Relaxed surfaces of CoGaSn (Pnma)

Miller indices refer to the conventional cell with roughly a = 8.1 Å, b = 4.1 Å, c = 5.8 Å. A slab's termination, or an adsorbate's site, needn't be the most stable one. Unless it was free, the lattice is the bulk crystal's, which may come from another functional.

A (101) slab (12 Co, 12 Ga and 12 Sn atoms), relaxed in r2SCAN:
36
Lattice="4.1747 0 0 0 10.0402 0 0 0 27.6833" pbc="T T F"
Sn 1.044 8.543 7.106
Ga 1.044 4.153 7.414
Sn 3.131 1.719 8.203
Co 3.131 4.24 8.491
Co 3.131 9.18 8.486
Ga 3.131 6.708 8.561
Ga 1.044 0.229 9.435
Co 1.044 2.722 9.598
Co 1.044 7.806 9.691
Sn 1.044 5.262 9.995
Ga 3.131 3.291 10.802
Sn 3.131 8.717 10.991
Sn 1.044 1.68 11.923
Ga 1.044 7.161 12.091
Sn 3.131 5.165 12.975
Co 3.131 2.594 13.234
Co 3.131 7.728 13.398
Ga 3.131 0.155 13.452
Ga 1.044 3.658 14.23
Co 1.044 6.126 14.284
Co 1.044 1.219 14.449
Sn 1.044 8.688 14.708
Ga 3.131 6.692 15.591
Sn 3.131 2.134 15.761
Sn 1.044 5.136 16.692
Ga 1.044 0.523 16.881
Sn 3.131 8.592 17.686
Co 3.131 6.047 17.991
Co 3.131 1.091 18.085
Ga 3.131 3.583 18.248
Ga 1.044 7.145 19.122
Co 1.044 4.673 19.197
Co 1.044 9.612 19.191
Sn 1.044 2.093 19.48
Ga 3.131 9.699 20.269
Sn 3.131 5.31 20.576

A (102) slab (16 Co, 16 Ga and 16 Sn atoms, net moment 0.4 μB), relaxed in r2SCAN with the first 21 atoms held:
48
Lattice="4.1747 0 0 0 17.2888 0 0 0 27.563" pbc="T T F"
Co 3.131 7.675 11.445
Ga 1.044 12.32 11.562
Sn 1.044 3.468 11.738
Sn 3.131 10.204 11.932
Ga 3.131 1.352 12.108
Co 1.044 5.998 12.225
Ga 1.044 8.406 12.685
Sn 1.044 16.778 12.683
Co 3.131 12.554 12.982
Co 1.044 10.768 13.459
Sn 3.131 6.545 13.758
Ga 3.131 14.917 13.756
Co 3.131 0.036 14.217
Ga 1.044 4.682 14.333
Sn 1.044 13.118 14.51
Sn 3.131 2.566 14.703
Ga 3.131 11.002 14.88
Co 1.044 15.648 14.996
Ga 1.044 0.767 15.457
Sn 1.044 9.139 15.455
Co 3.131 4.916 15.754
Sn 1.044 14.963 7.284
Ga 3.131 12.861 8.74
Co 3.131 15.378 8.778
Ga 1.044 3.083 9
Sn 3.131 0.603 9.112
Co 1.044 13.675 9.55
Sn 1.044 7.446 9.946
Ga 1.044 16.119 9.911
Co 3.131 2.916 10.09
Co 1.044 1.146 10.755
Ga 3.131 5.274 10.844
Sn 3.131 14.32 11.107
Co 1.044 3.138 16.307
Ga 3.131 7.217 16.536
Sn 3.131 16.176 16.577
Co 3.131 9.603 16.966
Ga 1.044 14.279 17.082
Sn 1.044 5.456 17.333
Sn 3.131 12.132 17.362
Ga 3.131 2.9 17.466
Co 1.044 7.993 17.76
Ga 1.044 10.345 18.371
Co 3.131 14.451 18.433
Co 1.044 12.675 18.959
Sn 3.131 8.187 19.262
Sn 1.044 15.141 19.832
Ga 3.131 12.604 20.109

A (010) slab (12 Co, 12 Ga and 12 Sn atoms), relaxed in r2SCAN:
36
Lattice="5.8968 0 0 0 8.126 0 0 0 24.7167" pbc="T T F"
Sn 1.451 2.99 6.919
Sn 1.498 7.053 6.919
Co 5.823 0.912 7.143
Ga 4.377 2.931 7.092
Co 3.022 4.975 7.143
Ga 4.468 6.994 7.092
Sn 4.201 0.959 9.179
Ga 1.35 1.188 9.167
Sn 4.644 5.022 9.179
Ga 1.598 5.251 9.167
Co 2.842 3.154 9.287
Co 0.107 7.217 9.287
Co 5.81 0.921 11.315
Ga 4.275 2.875 11.313
Sn 1.244 3.121 11.321
Co 3.035 4.984 11.315
Ga 4.57 6.938 11.313
Sn 1.705 7.184 11.321
Sn 4.192 0.942 13.396
Ga 1.327 1.189 13.404
Co 2.862 3.142 13.402
Sn 4.653 5.005 13.396
Ga 1.622 5.252 13.404
Co 0.087 7.205 13.402
Co 5.79 0.909 15.43
Co 3.055 4.972 15.43
Ga 4.298 2.875 15.549
Sn 1.253 3.104 15.537
Ga 4.547 6.938 15.549
Sn 1.696 7.167 15.537
Ga 1.429 1.132 17.624
Co 2.875 3.151 17.573
Ga 1.52 5.195 17.624
Co 0.073 7.214 17.573
Sn 4.399 1.073 17.798
Sn 4.446 5.136 17.798

A (001) slab (8 Co, 8 Ga and 8 Sn atoms, net moment 1.4 μB), relaxed in r2SCAN:
24
Lattice="4.1747 0 0 0 8.126 0 0 0 26.5424" pbc="T T F"
Sn 1.044 5.094 7.304
Ga 3.131 2.591 8.042
Co 3.131 4.958 8.859
Co 1.044 3.156 9.02
Sn 3.131 7.247 9.936
Ga 1.044 5.294 10.202
Ga 1.044 1.212 10.366
Sn 3.131 3.242 10.783
Co 1.044 7.23 11.681
Co 3.131 0.894 11.843
Ga 3.131 6.891 13.009
Sn 1.044 5.011 13.079
Sn 1.044 0.948 13.463
Ga 3.131 2.828 13.533
Co 3.131 4.957 14.7
Co 1.044 3.167 14.861
Sn 3.131 7.305 15.759
Ga 1.044 5.275 16.177
Ga 1.044 1.231 16.34
Sn 3.131 3.184 16.606
Co 1.044 7.219 17.522
Co 3.131 0.895 17.683
Ga 3.131 6.654 18.5
Sn 1.044 1.031 19.238
